Relaxed surfaces of LuNiIn2 (Cmcm)

Miller indices refer to the conventional cell with roughly a = 4.3 Å, b = 10.2 Å, c = 7.2 Å. A slab's termination, or an adsorbate's site, needn't be the most stable one. Unless it was free, the lattice is the bulk crystal's, which may come from another functional.

A (010) slab (12 In, 6 Lu and 6 Ni atoms), relaxed in r2SCAN:
24
Lattice="4.255 0 0 0 7.2901 0 0 0 29.1996" pbc="T T F"
Lu 0 5.468 7.951
In 2.128 0.394 8.298
In 2.128 3.251 8.298
Ni 0 1.823 9.16
Ni 2.128 5.468 9.881
In 0 3.977 10.625
In 0 6.958 10.625
Lu 2.128 1.823 11.359
Lu 2.128 5.468 12.718
In 0 0.355 13.511
In 0 3.29 13.511
Ni 2.128 1.823 14.221
Ni 0 5.468 14.978
In 2.128 4 15.688
In 2.128 6.935 15.688
Lu 0 1.823 16.481
Lu 0 5.468 17.841
In 2.128 0.332 18.575
In 2.128 3.313 18.575
Ni 0 1.823 19.318
Ni 2.128 5.468 20.04
In 0 4.039 20.901
In 0 6.896 20.901
Lu 2.128 1.823 21.248

A (130) slab (16 In, 8 Lu and 8 Ni atoms), relaxed in r2SCAN:
32
Lattice="7.2901 0 0 0 8.1796 0 0 0 25.1524" pbc="T T F"
Ni 5.468 6.767 8.084
In 3.921 0.725 8.327
In 7.014 0.725 8.327
Lu 5.468 3.665 8.31
In 0.436 5.818 8.597
In 3.209 5.818 8.597
Lu 1.823 2.856 9.229
Ni 1.823 7.929 9.615
Ni 5.468 1.976 10.38
Lu 5.468 7.044 10.626
In 3.98 4.086 11.089
In 6.955 4.086 11.089
In 0.35 1.017 11.441
In 3.295 1.017 11.441
Lu 1.823 6.226 11.76
Ni 1.823 3.106 12.23
Ni 5.468 5.316 12.923
Lu 5.468 2.196 13.393
In 3.995 7.405 13.712
In 6.94 7.405 13.712
In 0.335 4.336 14.063
In 3.31 4.336 14.063
Lu 1.823 1.378 14.527
Ni 1.823 6.445 14.772
Ni 5.468 0.492 15.538
Lu 5.468 5.566 15.924
In 4.081 2.603 16.555
In 6.854 2.603 16.555
Lu 1.823 4.757 16.842
In 0.276 7.696 16.825
In 3.369 7.696 16.825
Ni 1.823 1.654 17.069

A (170) slab (32 In, 16 Lu and 16 Ni atoms), relaxed in r2SCAN:
64
Lattice="7.2901 0 0 0 15.7467 0 0 0 26.369" pbc="T T F"
In 3.943 13.222 7.713
In 6.992 13.222 7.713
Lu 1.823 15.45 8.02
Ni 5.468 11.126 8.138
In 0.452 10.424 8.917
In 3.193 10.424 8.917
In 4.045 1.568 8.986
In 6.89 1.568 8.986
Ni 5.468 15.032 9.13
Ni 1.823 12.774 9.18
Lu 1.823 3.659 9.278
Lu 5.468 8.384 9.273
In 4.021 5.583 10.256
In 6.914 5.583 10.256
Ni 5.468 3.31 10.446
Lu 1.823 7.811 10.444
Ni 1.823 1.045 10.484
Lu 5.468 12.217 10.463
In 0.321 14.539 10.527
In 3.324 14.539 10.527
Ni 1.823 5.077 11.746
In 0.328 2.84 11.834
In 3.317 2.84 11.834
Ni 5.468 7.357 11.757
In 3.979 9.606 11.818
In 6.956 9.606 11.818
Lu 1.823 11.866 11.766
Lu 5.468 0.566 11.896
In 0.349 6.852 13.13
In 3.296 6.852 13.13
Lu 1.823 0.116 13.153
Lu 5.468 4.609 13.216
Ni 1.823 9.088 13.204
Ni 5.468 11.383 13.165
In 3.995 13.619 13.239
In 6.941 13.619 13.239
In 3.973 1.885 14.535
In 6.962 1.885 14.535
Lu 1.823 4.159 14.473
Lu 5.468 8.606 14.603
In 0.334 10.865 14.551
In 3.311 10.865 14.551
Ni 1.823 13.115 14.612
Ni 5.468 15.394 14.623
In 3.966 5.932 15.842
In 6.969 5.932 15.842
Ni 1.823 1.414 15.923
Ni 5.468 3.68 15.885
Lu 1.823 8.255 15.906
Lu 5.468 12.661 15.925
In 0.376 14.888 16.113
In 3.269 14.888 16.113
Lu 5.468 1.065 17.091
Lu 1.823 12.087 17.096
Ni 1.823 5.439 17.239
Ni 5.468 7.698 17.189
In 0.4 3.157 17.383
In 3.245 3.157 17.383
In 4.097 10.048 17.452
In 6.838 10.048 17.452
Ni 1.823 9.346 18.231
Lu 5.468 5.022 18.349
In 0.298 7.25 18.656
In 3.347 7.25 18.656

A (112) slab (16 In, 8 Lu and 8 Ni atoms), relaxed in r2SCAN:
32
Lattice="5.5403 0 0 -2.2724 10.7186 0 0 0 24.5433" pbc="T T F"
In 3.289 1.018 7.516
In -0.569 7.003 7.89
Ni -0.244 9.55 8
Lu -0.617 3.769 8.194
In 2.204 5.482 8.155
Lu 2.275 8.738 8.49
In 0.533 0.802 8.834
Ni 2.126 2.968 8.847
Ni 3.398 6.741 10.245
In -0.607 8.897 10.428
Lu 3.249 0.942 10.712
In 3.384 4.134 10.836
Lu 0.642 5.933 10.954
In 0.554 2.8 11.053
Ni 0.366 0.181 11.516
In 2.126 8.659 11.651
In 3.414 6.216 12.893
Ni 1.906 3.975 13.027
In 1.718 1.356 13.491
Lu -0.642 8.942 13.589
In 4.428 0.022 13.707
Lu 4.564 3.214 13.831
In 0.607 5.978 14.115
Ni 2.142 8.134 14.299
Ni 0.147 1.188 15.696
In 1.74 3.354 15.709
Lu 3.265 6.137 16.054
Lu 2.889 0.387 16.35
In 3.337 9.393 16.388
Ni 0.244 5.325 16.543
In 0.569 7.872 16.653
In 4.524 3.138 17.028

A (041) slab (20 In, 10 Lu and 10 Ni atoms), relaxed in r2SCAN:
40
Lattice="4.255 0 0 2.1275 15.4516 0 0 0 26.7233" pbc="T T F"
In 2.128 14.162 7.66
In 2.128 2.667 8.154
Ni 4.256 1.25 8.52
In 2.128 11.261 8.509
Lu 4.255 4.809 8.706
Lu 4.255 8.969 8.847
Ni 4.255 12.836 8.946
In 4.256 15.425 9.39
In 2.127 6.943 9.809
Ni 2.128 9.533 10.658
Lu 2.128 13.532 10.901
Lu 4.256 1.926 11.022
In 2.128 4.216 11.03
In 4.255 11.184 10.958
Ni 4.256 5.844 11.189
In 4.255 8.357 11.878
In 2.128 0.121 12.444
Ni 2.127 2.652 13.153
In 4.255 4.261 13.305
Lu 2.127 6.58 13.305
Lu 2.128 10.461 13.418
In 4.255 12.779 13.419
Ni 2.128 14.389 13.57
In 4.254 1.468 14.279
In 4.255 8.684 14.846
Ni 4.255 11.197 15.534
In 2.127 12.824 15.693
Lu 4.254 15.114 15.701
Lu 2.127 3.509 15.823
In 4.255 5.857 15.765
Ni 2.127 7.508 16.065
In 2.128 10.097 16.914
In 4.254 1.616 17.333
Ni 4.255 4.205 17.778
Lu 4.255 8.072 17.876
Lu 4.255 12.231 18.017
Ni 2.127 0.339 18.203
In 2.127 5.78 18.215
In 2.127 14.374 18.569
In 2.127 2.878 19.063
